Relaxed point defects in CuZn2InSe4 (I-42m)

Each is one defect in a periodic cell, named by the atoms that it adds and removes. Nearby atoms may have rearranged, and its site needn't be the most stable one. Unless it was free, the lattice is the bulk crystal's, which may come from another functional.

One Se vacancy (Cu6In6Se23Zn12, charge +2), relaxed in r2SCAN:
47
Lattice="2.8673 -8.6018 -5.7484 2.8673 8.6018 -5.7484 8.6018 -2.8673 5.7484" pbc="T T T"
Zn 5.704 -2.863 -8.709
Zn 8.948 -0.381 -8.255
Zn 5.367 3.218 -8.269
Se 4.178 -4.177 -7.252
Se 7.191 -1.58 -7.203
Se 4.187 1.455 -7.225
In 6.126 -5.342 -6.127
Cu 2.893 -2.807 -5.753
Cu 8.54 -2.96 -5.717
In 5.757 0.022 -5.716
In 11.471 -0.031 -5.685
Cu 8.599 2.858 -5.744
In 5.72 5.741 -5.693
Se 12.978 -4.179 -4.275
Se 4.209 -1.487 -4.273
Se 9.907 -1.544 -4.289
Se 7.292 1.51 -4.277
Se 4.212 4.194 -4.271
Se 7.234 -4.245 -4.143
Zn 11.403 -2.879 -2.9
Zn 5.669 -2.811 -2.856
Zn 2.851 0.034 -2.901
Zn 8.603 -0.013 -2.856
Zn 5.792 2.855 -2.913
Zn 8.661 -5.807 -2.849
Se 10.101 -10.063 -1.508
Se 4.378 -4.38 -1.45
Se 10.11 -4.391 -1.473
Se 1.401 -1.374 -1.504
Se 7.079 -1.355 -1.476
Se 4.435 1.321 -1.494
Se 10.133 1.354 -1.502
Se 7.081 4.386 -1.485
Se 7.091 -7.1 -1.449
Cu 11.135 5.402 -0.366
In 8.598 -2.866 -0.001
Cu 5.805 0.027 0.004
Cu 11.476 0.003 -0.028
In 8.626 2.879 -0.03
Se 10.119 -7.041 1.436
Se 4.424 -1.342 1.438
Se 7.072 -4.378 1.453
Se 10.13 -1.343 1.452
Se 7.129 1.365 1.463
Zn 8.573 -5.707 2.843
Zn 8.626 -0.018 2.825
Zn 5.749 -2.88 2.86

One Se vacancy (Cu6In6Se23Zn12, charge -2), relaxed in r2SCAN:
47
Lattice="2.8673 -8.6018 -5.7484 2.8673 8.6018 -5.7484 8.6018 -2.8673 5.7484" pbc="T T T"
Zn 5.747 -2.838 -8.591
Zn 6.331 2.312 -8.486
Zn 8.098 0.574 -8.449
Se 4.26 -4.213 -7.25
Se 7.283 -1.493 -7.205
Se 4.261 1.507 -7.215
Cu 2.906 2.89 -5.761
In 4.91 -6.506 -5.697
Cu 8.475 -3.01 -5.682
In 5.71 -0.062 -5.722
Se 7.028 -4.449 -4.402
Se 13.105 -4.087 -4.335
Se 4.212 -1.584 -4.278
Se 9.927 -1.549 -4.288
Se 7.25 1.516 -4.286
Se 4.253 4.274 -4.288
Zn 8.543 -5.643 -2.956
Zn 5.823 -2.971 -2.933
Zn 11.496 -2.849 -2.87
Zn 2.99 0.033 -2.899
Zn 8.596 -0.005 -2.878
Zn 5.714 2.864 -2.858
Se 10.112 -10.02 -1.553
Se 10.133 -4.395 -1.498
Se 1.419 -1.354 -1.534
Se 7.073 -1.358 -1.486
Se 4.346 1.418 -1.467
Se 10.145 1.376 -1.506
Se 7.094 4.436 -1.503
Se 7.179 -7.036 -1.421
Se 4.431 -4.337 -1.415
Cu 11.433 -5.843 -0.005
Cu 5.805 -5.687 0.045
In 8.629 -2.855 -0.023
In 2.955 -2.785 0.038
Cu 5.659 0.004 -0.026
In 8.669 2.965 -0.037
In 8.644 -8.565 0.059
Se 7.099 1.434 1.375
Se 7.142 -4.337 1.532
Se 10.139 -1.334 1.46
Se 10.298 -7.276 1.585
Se 4.25 -1.144 1.567
Zn 8.734 -5.804 2.815
Zn 5.675 -2.738 2.82
Zn 8.631 0.154 2.805
Cu 8.682 -2.759 5.554

One Se vacancy (Cu6In6Se23Zn12, charge -1, atomic moments summing to 0.6 μB), relaxed in r2SCAN:
47
Lattice="2.8673 -8.6018 -5.7484 2.8673 8.6018 -5.7484 8.6018 -2.8673 5.7484" pbc="T T T"
Zn 5.756 -2.894 -8.586
Se 4.336 1.525 -7.307
Se 4.255 -4.213 -7.196
Se 7.258 -1.481 -7.233
Cu 2.934 2.859 -5.821
Cu 8.561 -2.911 -5.749
In 5.699 -0.036 -5.733
In 5.306 -6.036 -5.397
Se 7.18 -4.281 -4.323
Se 13.006 -4.207 -4.27
Se 4.203 -1.535 -4.251
Se 9.938 -1.513 -4.296
Se 7.22 1.519 -4.271
Se 4.232 4.231 -4.298
Zn 3.502 -6.256 -2.913
Zn 8.606 -5.662 -2.897
Zn 5.803 -2.875 -2.882
Zn 11.475 -2.826 -2.875
Zn 8.591 0.01 -2.885
Zn 2.936 0.071 -2.867
Zn 5.377 -8.195 -2.826
Zn 5.677 2.852 -2.831
Se 10.116 -10.04 -1.549
Se 7.14 -7.04 -1.454
Se 4.436 -4.366 -1.472
Se 10.145 -4.358 -1.467
Se 1.402 -1.369 -1.536
Se 7.073 -1.311 -1.452
Se 10.147 1.361 -1.517
Se 7.09 4.408 -1.509
Se 4.299 1.431 -1.393
Cu 11.172 5.452 -0.34
In 8.641 -8.559 0.037
Cu 11.433 -5.794 0.019
Cu 5.756 -5.715 0.037
In 2.914 -2.849 0.01
In 8.607 -2.846 -0.008
Cu 5.659 0.023 0.012
In 8.62 2.887 -0.044
Se 10.153 -1.328 1.437
Se 7.096 1.39 1.442
Se 7.109 -4.349 1.508
Se 4.22 -1.187 1.537
Se 10.281 -7.258 1.55
Zn 8.709 -5.802 2.795
Zn 5.672 -2.759 2.828
Zn 8.68 0.103 2.839

One Zn vacancy (Cu6In6Se24Zn11, charge -2), relaxed in r2SCAN:
47
Lattice="2.8673 -8.6018 -5.7484 2.8673 8.6018 -5.7484 8.6018 -2.8673 5.7484" pbc="T T T"
Zn 5.741 -2.869 -8.618
Se 4.276 1.567 -7.294
Se 4.229 -4.229 -7.21
Se 7.24 -1.505 -7.224
Cu 8.594 -2.864 -5.757
In 5.649 0.041 -5.805
Cu 2.908 2.798 -5.784
Cu 2.944 -8.577 -5.702
In 5.679 -5.814 -5.688
Se 7.24 -4.223 -4.287
Se 12.98 -4.215 -4.269
Se 4.23 -1.533 -4.277
Se 9.962 -1.511 -4.29
Se 7.245 1.507 -4.305
Se 4.228 4.228 -4.292
Se 4.168 -7.201 -4.199
Zn 5.683 -8.572 -2.945
Zn 8.567 -5.727 -2.861
Zn 2.871 -0.033 -2.878
Zn 8.613 0.011 -2.899
Zn 5.744 2.865 -2.905
Zn 5.701 -2.921 -2.805
Zn 11.499 -2.805 -2.806
Se 4.325 -4.438 -1.556
Se 7.075 -7.099 -1.477
Se 10.114 -4.383 -1.483
Se 1.357 -1.364 -1.471
Se 7.101 -1.345 -1.485
Se 4.384 1.361 -1.494
Se 10.126 1.353 -1.48
Se 7.092 4.375 -1.478
Se 10.113 -10.115 -1.443
In 2.946 -2.922 -0.069
Cu 11.404 -5.773 0.041
Cu 5.701 -5.663 -0.042
In 8.602 -2.873 0.003
Cu 5.723 -0.006 -0.006
In 8.624 2.864 0.001
In 8.644 -8.513 0.054
Se 10.163 -7.143 1.548
Se 7.081 -4.374 1.482
Se 4.377 -1.362 1.481
Se 10.112 -1.352 1.485
Se 7.081 1.356 1.477
Zn 8.662 -5.758 2.801
Zn 5.745 -2.846 2.884
Zn 8.593 -0.002 2.903

One Zn vacancy (Cu6In6Se24Zn11, charge -1, atomic moments summing to 0.8 μB), relaxed in r2SCAN:
47
Lattice="2.8673 -8.6018 -5.7484 2.8673 8.6018 -5.7484 8.6018 -2.8673 5.7484" pbc="T T T"
Zn 5.746 -2.86 -8.616
Se 4.279 1.579 -7.309
Se 4.234 -4.226 -7.216
Se 7.239 -1.506 -7.212
Cu 8.6 -2.868 -5.755
In 5.643 0.046 -5.8
Cu 2.913 2.804 -5.781
Cu 2.932 -8.573 -5.723
In 5.688 -5.802 -5.687
Se 7.237 -4.223 -4.282
Se 12.978 -4.217 -4.27
Se 4.23 -1.534 -4.273
Se 9.962 -1.51 -4.291
Se 7.239 1.51 -4.3
Se 4.228 4.228 -4.287
Se 4.174 -7.234 -4.22
Zn 5.685 -8.584 -2.916
Zn 8.578 -5.727 -2.876
Zn 2.877 -0.027 -2.878
Zn 8.612 0.008 -2.9
Zn 5.74 2.862 -2.894
Zn 5.705 -2.919 -2.804
Zn 11.5 -2.805 -2.808
Se 4.316 -4.449 -1.568
Se 10.105 -10.113 -1.453
Se 7.075 -7.092 -1.483
Se 10.119 -4.39 -1.485
Se 1.361 -1.363 -1.464
Se 7.101 -1.347 -1.485
Se 10.13 1.349 -1.486
Se 4.38 1.358 -1.486
Se 7.091 4.372 -1.477
Cu 11.413 -5.776 0.028
Cu 5.702 -5.665 -0.05
In 2.952 -2.928 -0.048
In 8.604 -2.873 -0.001
Cu 5.725 -0.009 -0.011
In 8.619 2.86 0.004
In 8.643 -8.512 0.067
Se 10.17 -7.114 1.548
Se 7.071 -4.372 1.478
Se 4.377 -1.352 1.483
Se 10.114 -1.359 1.486
Se 7.083 1.348 1.476
Zn 8.642 -5.751 2.818
Zn 5.731 -2.847 2.884
Zn 8.598 0 2.897

One In vacancy (Cu6In5Se24Zn12, charge -3), relaxed in r2SCAN:
47
Lattice="2.8673 -8.6018 -5.7484 2.8673 8.6018 -5.7484 8.6018 -2.8673 5.7484" pbc="T T T"
Zn 5.879 -2.791 -8.551
Zn 8.505 -0.124 -8.561
Zn 5.622 2.787 -8.535
Se 4.234 -4.203 -7.235
Se 7.134 -1.395 -7.112
Se 4.345 1.387 -7.116
In 5.735 -5.74 -5.753
Cu 8.531 -2.816 -5.833
Cu 2.941 2.791 -5.827
In 5.73 5.681 -5.754
Cu 14.325 -2.873 -5.729
Cu 2.939 -2.795 -5.68
In 11.431 0.011 -5.724
Cu 8.534 2.792 -5.682
Se 4.348 -1.387 -4.396
Se 7.121 1.384 -4.403
Se 4.222 -7.24 -4.272
Se 7.236 -4.208 -4.276
Se 12.974 -4.228 -4.251
Se 9.93 -1.524 -4.28
Se 4.214 4.198 -4.27
Zn 5.598 -2.794 -2.955
Zn 2.962 -0.121 -2.956
Zn 8.517 0.11 -2.981
Zn 5.85 2.783 -2.979
Zn 8.59 -5.713 -2.866
Zn 11.472 2.855 -2.875
Zn 8.595 5.727 -2.879
Zn 11.536 -2.721 -2.806
Se 10.107 -10.1 -1.476
Se 7.072 -7.102 -1.502
Se 4.384 -4.399 -1.492
Se 10.134 -4.374 -1.487
Se 1.362 -1.357 -1.475
Se 7.096 -1.364 -1.503
Se 10.12 1.327 -1.484
Se 4.379 1.363 -1.495
Se 7.077 4.378 -1.482
In 8.611 -2.853 -0.017
Cu 5.741 -0.007 -0.03
In 8.636 2.889 -0.024
Se 10.129 -7.082 1.461
Se 7.081 -4.391 1.459
Se 4.375 -1.363 1.46
Se 10.133 -1.366 1.479
Se 7.096 1.363 1.461
Zn 8.633 0.006 2.867

One In vacancy (Cu6In5Se24Zn12, charge -2, atomic moments summing to 0.8 μB), relaxed in r2SCAN:
47
Lattice="2.8673 -8.6018 -5.7484 2.8673 8.6018 -5.7484 8.6018 -2.8673 5.7484" pbc="T T T"
Cu 5.734 -0.006 -11.481
Zn 5.826 -2.809 -8.564
Zn 8.525 -0.087 -8.582
Zn 5.647 2.807 -8.559
Se 4.22 -4.213 -7.236
Se 7.159 -1.424 -7.149
Se 4.338 1.406 -7.14
In 5.739 -5.737 -5.755
Cu 8.535 -2.817 -5.822
Cu 2.934 2.787 -5.82
In 5.73 5.688 -5.757
Cu 2.95 -2.789 -5.677
In 11.448 0.016 -5.735
Cu 8.536 2.789 -5.684
Se 4.357 -1.387 -4.395
Se 7.121 1.399 -4.39
Se 4.22 -7.239 -4.271
Se 7.235 -4.208 -4.267
Se 12.977 -4.223 -4.256
Se 9.941 -1.515 -4.28
Se 4.213 4.193 -4.265
Zn 2.967 -0.111 -2.955
Zn 8.513 0.098 -2.97
Zn 5.824 2.775 -2.955
Zn 8.598 -5.712 -2.862
Zn 5.611 -2.789 -2.943
Zn 11.525 -2.749 -2.817
Se 10.11 -10.11 -1.478
Se 7.078 -7.094 -1.498
Se 4.388 -4.401 -1.49
Se 10.135 -4.369 -1.483
Se 1.365 -1.352 -1.483
Se 7.094 -1.36 -1.498
Se 10.124 1.321 -1.482
Se 4.376 1.356 -1.489
Se 7.065 4.383 -1.48
In 8.599 -2.861 -0.018
Cu 5.739 -0.008 -0.026
In 8.627 2.879 -0.007
Se 10.141 -7.074 1.463
Se 7.077 -4.401 1.467
Se 4.376 -1.36 1.464
Se 10.122 -1.373 1.481
Se 7.086 1.361 1.464
Zn 8.614 -5.743 2.875
Zn 5.73 -2.871 2.867
Zn 8.618 0 2.863

One interstitial Se atom (Cu6In6Se25Zn12, charge -2), loosely relaxed in r2SCAN:
49
Lattice="2.8673 -8.6018 -5.7484 2.8673 8.6018 -5.7484 8.6018 -2.8673 5.7484" pbc="T T T"
Zn 5.757 -2.895 -8.669
Se 4.195 -4.194 -7.263
Se 4.214 1.519 -7.331
Se 7.257 -1.53 -7.25
Cu 8.66 -2.906 -5.812
In 5.702 0.009 -5.809
Cu 8.335 2.86 -5.841
In 5.66 -5.689 -5.738
Cu 2.941 8.53 -5.667
In 5.994 5.589 -5.428
Se 12.957 -4.305 -4.304
Se 7.193 -4.133 -4.317
Se 4.221 -1.525 -4.35
Se 9.951 -1.491 -4.326
Se 7.155 1.519 -4.309
Se 4.192 -7.196 -4.227
Se 4.265 4.109 -4.219
Se 9.675 -7.072 -4.092
Zn 11.444 -2.903 -2.969
Zn 8.741 0.18 -2.959
Zn 5.73 -8.567 -2.871
Zn 2.779 -5.603 -2.948
Zn 5.745 -2.761 -2.932
Zn 8.406 -5.569 -2.767
Zn 5.772 2.86 -2.77
Zn 8.691 5.649 -2.785
Zn 3.093 -0.292 -2.534
Se 10.354 1.751 -1.977
Se 4.336 -4.304 -1.607
Se 7.029 -1.136 -1.641
Se 10.019 -4.229 -1.494
Se 10.18 -10.125 -1.396
Se 6.992 -7.059 -1.41
Se 4.377 1.393 -1.385
Se 7.206 4.256 -1.374
Se 1.596 -1.56 -1.022
Cu 11.649 0.36 -0.418
Cu 11.429 -5.649 -0.138
In 8.555 -2.53 -0.072
In 8.617 -8.566 -0.032
In 8.741 2.463 0.05
Cu 5.755 0.06 0.074
Se 9.602 -0.02 0.706
Se 6.776 -4.225 1.125
Se 10.109 -6.965 1.358
Se 4.509 -1.303 1.659
Se 9.597 -2.829 2.205
Zn 8.736 -5.119 2.49
Zn 8.47 0.059 2.833

One interstitial Se atom (Cu6In6Se25Zn12, charge -1, atomic moments summing to 0.7 μB), loosely relaxed in r2SCAN:
49
Lattice="2.8673 -8.6018 -5.7484 2.8673 8.6018 -5.7484 8.6018 -2.8673 5.7484" pbc="T T T"
Zn 5.754 -2.889 -8.675
Se 4.215 -4.196 -7.258
Se 7.26 -1.54 -7.255
Se 4.24 1.503 -7.343
In 5.688 -5.718 -5.759
Cu 8.621 -2.92 -5.797
In 5.739 0.016 -5.816
In 11.403 0.047 -5.703
Cu 8.5 2.927 -5.737
In 5.822 5.633 -5.608
Se 4.225 -1.518 -4.365
Se 4.206 -7.258 -4.289
Se 12.958 -4.298 -4.315
Se 7.181 -4.161 -4.298
Se 9.9 -1.526 -4.29
Se 7.196 1.531 -4.318
Se 4.243 4.134 -4.259
Se 9.704 -7.099 -4.082
Zn 11.446 -2.901 -2.959
Zn 5.74 -8.595 -2.884
Zn 2.872 -5.678 -2.936
Zn 5.713 -2.798 -2.921
Zn 8.623 0.078 -2.927
Zn 8.419 -5.587 -2.755
Zn 5.788 2.882 -2.831
Zn 8.64 5.699 -2.793
Zn 3.187 -0.157 -2.665
Se 10.241 1.634 -1.926
Se 6.996 -1.226 -1.579
Se 4.379 -4.345 -1.541
Se 10.045 -4.249 -1.457
Se 10.057 -10.075 -1.366
Se 6.985 -7.064 -1.414
Se 4.466 1.408 -1.379
Se 7.17 4.292 -1.405
Se 1.484 -1.462 -1.306
Cu 11.661 0.318 -0.433
Cu 11.435 -5.679 -0.118
In 8.612 -2.58 -0.034
In 8.656 2.564 0.035
Cu 11.457 5.683 0.007
Cu 5.766 0.027 0.106
Se 9.605 -0.041 0.613
Se 7.012 -4.25 1.306
Se 10.153 -7.02 1.394
Se 4.422 -1.369 1.553
Se 9.715 -2.219 2.323
Zn 8.746 -5.383 2.62
Zn 8.489 0.075 2.888

One interstitial In atom (Cu6In7Se24Zn12, charge +3), loosely relaxed in r2SCAN:
49
Lattice="2.8673 -8.6018 -5.7484 2.8673 8.6018 -5.7484 8.6018 -2.8673 5.7484" pbc="T T T"
Zn 5.992 -2.716 -8.409
Se 4.246 -4.242 -7.2
Se 4.195 1.538 -7.226
Se 7.322 -1.329 -7.101
In 5.774 -5.831 -5.696
Cu 8.56 -2.827 -5.679
In 11.407 0.042 -5.703
In 5.683 0.083 -5.662
Cu 2.882 8.516 -5.707
Se 4.167 -7.272 -4.266
Se 7.271 -4.265 -4.287
Se 12.959 -4.333 -4.3
Se 4.233 -1.562 -4.293
Se 7.289 1.551 -4.268
Se 4.277 4.294 -4.265
Se 9.963 -1.536 -4.245
Zn 5.764 -8.53 -2.907
Zn 2.869 -5.71 -2.868
Zn 8.646 -5.73 -2.874
Zn 5.747 -2.923 -2.902
Zn 8.554 -0.06 -2.91
Zn 5.725 2.799 -2.894
Zn 11.454 -2.874 -2.846
Zn 2.968 -0.078 -2.828
Se 6.878 4.578 -1.646
Se 7.125 -7.06 -1.507
Se 4.406 -4.408 -1.481
Se 10.147 -4.403 -1.487
Se 7.078 -1.388 -1.51
Se 1.363 -1.338 -1.485
Se 4.429 1.33 -1.468
Se 10.038 1.424 -1.512
Se 9.982 -10.256 -1.335
In 8.366 3.112 -0.31
In 8.551 -2.935 -0.071
In 2.963 -2.798 -0.081
Cu 5.774 -5.735 -0.021
Cu 11.442 -5.733 0.007
Cu 5.829 0 -0.02
Cu 11.445 0 -0.046
Se 4.403 -1.271 1.44
Se 7.204 1.347 1.42
Se 10.127 -7.095 1.473
Se 7.088 -4.399 1.48
Se 10.094 -1.452 1.522
In 10.025 1.422 1.518
Zn 8.671 -5.695 2.838
Zn 5.722 -2.83 2.756
Zn 8.49 -0.295 3.102

One interstitial In atom (Cu6In7Se24Zn12, charge +1), loosely relaxed in r2SCAN:
49
Lattice="2.8673 -8.6018 -5.7484 2.8673 8.6018 -5.7484 8.6018 -2.8673 5.7484" pbc="T T T"
Cu 5.79 -0.034 -11.434
Zn 5.791 -2.817 -8.623
Zn 8.549 0.041 -8.579
Se 7.243 -1.479 -7.189
Se 4.223 1.526 -7.243
Se 4.302 -4.123 -7.144
Cu 8.557 2.813 -5.792
Cu 2.929 2.882 -5.764
In 5.656 5.702 -5.828
In 5.749 -5.713 -5.682
Cu 8.576 -2.816 -5.721
In 5.692 0.009 -5.731
In 11.442 0.038 -5.697
Se 4.222 -7.234 -4.259
Se 7.242 -4.173 -4.256
Se 13.001 -4.205 -4.25
Se 4.172 -1.509 -4.281
Se 9.939 -1.5 -4.261
Se 7.211 1.535 -4.285
Se 4.207 4.237 -4.273
Zn 2.87 -5.731 -2.878
Zn 5.669 -2.864 -2.917
Zn 11.479 -2.828 -2.893
Zn 2.862 -0.015 -2.866
Zn 8.58 0.041 -2.914
Zn 11.462 2.805 -2.861
Zn 5.72 2.88 -2.903
Zn 8.539 -5.658 -2.839
Zn 8.56 5.5 -2.776
Se 7.056 -1.344 -1.603
Se 7.093 -7.089 -1.489
Se 4.373 -4.382 -1.488
Se 10.156 -4.39 -1.509
Se 1.305 -1.344 -1.512
Se 10.104 1.32 -1.461
Se 4.312 1.424 -1.518
Se 7.011 4.349 -1.402
Se 10.135 -10.117 -1.324
In 8.657 -2.932 -0.057
Cu 5.6 0.088 -0.128
Cu 11.432 -5.724 0.016
In 8.668 2.9 -0.016
Se 7.077 -4.553 1.448
Se 10.128 -7.083 1.492
Se 4.217 -1.393 1.494
In 7.015 -1.265 1.512
Se 10.24 -1.321 1.467
Se 7.099 1.507 1.515
Zn 8.823 0.078 3.027

One interstitial In atom (Cu6In7Se24Zn12, charge +2, atomic moments summing to 0.8 μB), loosely relaxed in r2SCAN:
49
Lattice="2.8673 -8.6018 -5.7484 2.8673 8.6018 -5.7484 8.6018 -2.8673 5.7484" pbc="T T T"
Zn 5.928 -2.716 -8.457
Se 4.223 1.522 -7.249
Se 4.26 -4.247 -7.135
Se 7.312 -1.371 -7.127
In 5.797 -5.806 -5.678
Cu 8.574 -2.836 -5.703
In 11.426 0.032 -5.7
In 5.69 0.06 -5.683
Cu 2.896 8.563 -5.714
Se 4.201 -7.263 -4.257
Se 7.285 -4.238 -4.265
Se 12.964 -4.214 -4.283
Se 4.233 -1.551 -4.279
Se 9.95 -1.526 -4.255
Se 7.27 1.537 -4.277
Se 4.323 4.279 -4.277
Zn 5.77 -8.541 -2.889
Zn 2.88 -5.713 -2.88
Zn 8.625 -5.74 -2.866
Zn 5.753 -2.897 -2.894
Zn 11.449 -2.856 -2.859
Zn 8.554 -0.042 -2.915
Zn 5.739 2.805 -2.888
Zn 2.926 -0.082 -2.835
Se 10.039 1.415 -1.558
Se 6.935 4.526 -1.605
Se 7.113 -7.064 -1.478
Se 4.412 -4.4 -1.493
Se 10.15 -4.409 -1.492
Se 1.355 -1.352 -1.469
Se 7.08 -1.372 -1.497
Se 4.399 1.336 -1.49
Se 10.009 -10.225 -1.369
In 8.407 3.068 -0.204
In 8.556 -2.942 -0.076
In 2.963 -2.813 -0.068
Cu 11.472 -0.028 -0.09
Cu 5.751 -5.737 -0.01
Cu 11.454 -5.732 0.017
Cu 5.769 0 -0.033
Se 4.396 -1.285 1.45
Se 7.091 1.336 1.438
Se 10.124 -7.086 1.482
Se 7.076 -4.392 1.472
Se 10.091 -1.497 1.501
In 10.064 1.382 1.503
Zn 8.642 -5.696 2.841
Zn 5.719 -2.836 2.774
Zn 8.493 -0.228 3.061

Se in place of one Cu atom (Cu5In6Se25Zn12, charge +3), loosely relaxed in r2SCAN:
48
Lattice="2.8673 -8.6018 -5.7484 2.8673 8.6018 -5.7484 8.6018 -2.8673 5.7484" pbc="T T T"
Se 5.699 -0.015 -11.371
Zn 5.629 2.939 -8.554
Zn 5.838 -2.93 -8.541
Zn 8.683 -0.124 -8.536
Se 4.213 -4.204 -7.225
Se 7.245 -1.517 -7.181
Se 4.215 1.521 -7.203
In 5.826 -5.674 -5.841
Cu 2.878 -2.852 -5.77
Cu 8.568 -2.899 -5.732
In 5.723 0.01 -5.713
In 11.36 0.081 -5.674
Cu 8.59 2.848 -5.75
In 5.81 5.644 -5.687
Se 7.232 -4.222 -4.254
Se 4.21 -1.537 -4.28
Se 9.9 -1.524 -4.284
Se 7.248 1.522 -4.272
Se 4.203 4.203 -4.278
Se 4.314 -7.183 -4.163
Se 12.867 -4.294 -4.137
Zn 2.947 0.078 -2.961
Zn 8.613 -5.72 -2.889
Zn 5.728 -2.844 -2.863
Zn 8.571 0.004 -2.877
Zn 11.418 2.828 -2.939
Zn 5.747 2.87 -2.895
Zn 8.56 5.657 -2.937
Zn 11.35 -2.743 -2.777
Se 9.988 -9.978 -1.588
Se 1.5 -1.454 -1.595
Se 7.069 -7.057 -1.513
Se 4.4 -4.412 -1.502
Se 10.116 -4.393 -1.483
Se 7.084 -1.349 -1.481
Se 4.423 1.338 -1.488
Se 10.141 1.331 -1.498
Se 7.06 4.4 -1.477
In 8.536 2.788 -0.116
In 8.599 -2.86 -0.019
Cu 5.767 0.009 -0.01
Cu 11.467 0.003 -0.004
Se 10.128 -7.069 1.441
Se 7.083 -4.395 1.443
Se 10.125 -1.351 1.449
Se 4.413 -1.343 1.451
Se 7.083 1.355 1.47
Zn 8.684 0.055 2.796

Se in place of one Cu atom (Cu5In6Se25Zn12, charge +1), loosely relaxed in r2SCAN:
48
Lattice="2.8673 -8.6018 -5.7484 2.8673 8.6018 -5.7484 8.6018 -2.8673 5.7484" pbc="T T T"
Zn 5.779 -2.97 -8.517
Zn 8.7 -0.053 -8.518
Zn 5.611 2.99 -8.538
Se 4.172 -4.257 -7.203
Se 7.25 -1.526 -7.205
Se 4.196 1.536 -7.2
In 5.758 -5.717 -5.802
In 5.744 0.013 -5.753
Cu 8.584 2.858 -5.766
Cu 8.587 -2.894 -5.732
In 5.761 5.713 -5.72
Se 3.353 8.084 -5.245
Se 7.218 -4.222 -4.276
Se 4.209 -1.505 -4.316
Se 9.931 -1.492 -4.305
Se 7.238 1.536 -4.282
Se 4.202 4.22 -4.288
Se 4.339 -7.129 -4.051
Se 12.829 -4.376 -4.066
Zn 2.92 0.11 -2.996
Zn 11.358 2.833 -2.999
Zn 8.589 -5.72 -2.888
Zn 5.708 -2.845 -2.89
Zn 8.58 0.015 -2.898
Zn 5.739 2.898 -2.896
Zn 11.363 -2.751 -2.812
Se 1.502 -1.495 -1.707
Se 10.095 -10.084 -1.553
Se 7.114 -7.059 -1.45
Se 4.396 -4.385 -1.485
Se 10.101 -4.374 -1.484
Se 7.075 -1.34 -1.511
Se 4.394 1.365 -1.505
Se 10.105 1.366 -1.503
Se 7.069 4.445 -1.525
In 8.621 -8.635 -0.063
In 8.528 2.869 -0.113
Cu 11.449 -5.725 -0.012
In 8.576 -2.855 -0.022
Cu 5.761 0.024 -0.033
Cu 11.439 0.032 -0.01
Se 10.082 -7.085 1.432
Se 7.028 -4.353 1.431
Se 4.379 -1.302 1.43
Se 10.078 -1.311 1.434
Se 7.066 1.399 1.433
Zn 5.735 -2.787 2.833
Zn 8.539 0.013 2.831

Se in place of one Zn atom (Cu6In6Se25Zn11, charge +1, atomic moments summing to 0.7 μB), relaxed in r2SCAN:
48
Lattice="2.8673 -8.6018 -5.7484 2.8673 8.6018 -5.7484 8.6018 -2.8673 5.7484" pbc="T T T"
Se 5.333 2.454 -8.998
Zn 5.735 -2.852 -8.622
Zn 8.675 -0.078 -8.566
Se 4.225 -4.208 -7.225
Se 7.251 -1.526 -7.207
Se 4.055 1.412 -7.066
In 5.807 -5.679 -5.785
Cu 2.896 -2.816 -5.772
Cu 8.624 -2.863 -5.734
In 5.801 -0.024 -5.679
Cu 2.845 2.936 -5.665
Se 4.403 -7.433 -4.42
Se 7.269 -4.2 -4.257
Se 12.991 -4.205 -4.263
Se 4.236 -1.517 -4.253
Se 9.964 -1.503 -4.266
Se 4.249 4.258 -4.255
Se 7.277 1.535 -4.242
Zn 8.587 -5.761 -2.892
Zn 11.411 -2.933 -2.895
Zn 2.884 0.009 -2.865
Zn 8.627 0.011 -2.859
Zn 5.741 2.887 -2.865
Zn 5.757 -2.855 -2.839
Zn 11.414 2.935 -2.816
Se 10.126 -10.11 -1.473
Se 7.06 -7.077 -1.49
Se 10.076 -4.406 -1.475
Se 1.38 -1.361 -1.48
Se 7.109 -1.32 -1.471
Se 4.414 1.353 -1.483
Se 10.123 1.369 -1.457
Se 7.095 4.397 -1.469
Se 4.458 -4.356 -1.433
In 8.566 -8.603 -0.044
Cu 5.732 -5.693 0.019
In 2.918 -2.868 -0.002
In 8.607 -2.84 -0.002
Cu 5.767 0.019 0.002
In 8.598 2.885 0.013
Se 10.001 -6.918 1.363
Se 7.084 -4.35 1.479
Se 10.122 -1.351 1.496
Se 4.428 -1.342 1.472
Se 7.103 1.357 1.48
Zn 5.734 -2.853 2.883
Zn 8.604 0.01 2.88
Cu 8.602 -2.894 5.711

Se in place of one In atom (Cu6In5Se25Zn12, charge +1), relaxed in r2SCAN:
48
Lattice="2.8673 -8.6018 -5.7484 2.8673 8.6018 -5.7484 8.6018 -2.8673 5.7484" pbc="T T T"
Zn 5.735 -2.867 -8.607
Se 4.227 -4.227 -7.219
Se 7.342 -1.573 -7.205
Se 4.171 1.575 -7.185
Cu 8.65 -2.932 -5.767
Se 5.73 -0.025 -5.755
In 5.733 -5.744 -5.738
Cu 2.875 -2.883 -5.727
Cu 8.59 2.863 -5.734
Se 4.215 -7.267 -4.261
Se 7.266 -4.236 -4.277
Se 12.999 -4.211 -4.257
Se 4.184 -1.536 -4.275
Se 9.979 -1.531 -4.283
Se 7.263 1.53 -4.29
Se 4.203 4.235 -4.285
Zn 5.754 -8.588 -2.878
Zn 2.886 -5.739 -2.869
Zn 8.614 -5.747 -2.873
Zn 5.761 -2.883 -2.887
Zn 11.474 -2.878 -2.856
Zn 8.606 -0.05 -2.889
Zn 2.846 0.037 -2.871
Zn 5.68 2.867 -2.886
Se 10.13 -10.132 -1.478
Se 7.098 -7.086 -1.469
Se 4.388 -4.372 -1.486
Se 10.12 -4.395 -1.468
Se 1.358 -1.354 -1.494
Se 7.071 -1.351 -1.488
Se 4.379 1.345 -1.478
Se 10.09 1.361 -1.517
Se 7.102 4.34 -1.517
In 8.623 -8.609 -0.009
In 2.87 -2.857 -0.002
In 8.588 -2.874 -0.015
Cu 0.014 -0.014 0
Cu 5.729 0 0.001
Cu 11.42 0.047 -0.015
In 8.608 2.864 0.022
Se 10.123 -7.094 1.494
Se 7.078 -4.39 1.472
Se 4.386 -1.351 1.481
Se 10.096 -1.351 1.461
Se 7.085 1.34 1.474
Zn 8.604 -5.728 2.865
Zn 5.742 -2.861 2.87
Zn 8.6 -0.002 2.876
